FeAuAs4 (P2/m)

FeAuAs4 was built from FeAuSb4 (P2/m; itself a constructed crystal) by replacing Sb by As.

Method
PBEsol: plane-wave DFT (VASP), gave the structure
SevenNet-l3i5: machine-learned potential, relaxed for itself
BEEF-vdW: plane-wave DFT (VASP), relaxed for itself

Computing times, on virtual CPUs of a shared Intel Xeon server
Method | k-points | One run
PBEsol (VASP) | 7×9×6 | not given
BEEF-vdW (VASP) | 7×9×6 | not given
r2SCAN (GPAW) | 7×9×6 | 2.2 min on 6 CPUs
SevenNet-l3i5 | n/a | under 1 s on 1 CPU
PBEsol+DMFT (w2dynamics) | 10×8×6 | not given
One run is the wall time to compute the 6-atom cell from scratch, at fixed geometry with those k-points, plus any analysis of its bands, orbitals and charges, which differs between methods. DMFT's k-points and times are for primitive cells, which can have fewer atoms, and one run covers its bands and all the iterations of its loop.

A machine-learned potential finds that this structure, once disturbed, distorts and gains at least 15 meV per atom. The properties listed below are for a state with no moment on Fe. BEEF-vdW is a GGA with nonlocal correlation for dispersion forces, fitted with surface chemistry in mind. The density of states is a broadened average over interpolated bands, and can be 20% or more from the value at the Fermi level itself.

Structure
The crystal is monoclinic, P2/m (No. 10), with a = 4.941 Å, b = 3.560 Å, c = 5.980 Å, β = 90.1°. Its sites are Fe 1a (0, 0, 0); As 2m (0.171, 0, 0.350), 2n (0.715, 1/2, 0.108); Au 1h (1/2, 1/2, 1/2).

Stability
At 0 K, SevenNet-l3i5 finds no imaginary vibration in a supercell of 48 atoms.

Properties
Property | PBEsol | SevenNet-l3i5 | BEEF-vdW
Formation energy (eV/atom) | −0.153 | −0.137 | −0.019
Volume per atom (Å³) | 17.53 | 18.49 | 18.73
Bulk modulus (GPa) | n/a | 115 | n/a
Density of states at E_F (states/eV per atom) | 0.43 | n/a | 0.50

It has no band gap in PBEsol, and the states at the Fermi level are mainly Fe d and As p. The hybrid HSE06 in the program VASP has no result, as it failed a test of convergence. Dynamical mean-field theory (PBEsol+DMFT in w2dynamics; U = 6.6 eV and J = 0.82 eV on Fe d; a static U of 2 eV on As p) describes the paramagnet at 600 K. Such results depend on U and J, and some true Mott insulators stay metals. The paramagnet is a Fermi liquid. It has a mass enhancement of 1.3 and no large unscreened d moment.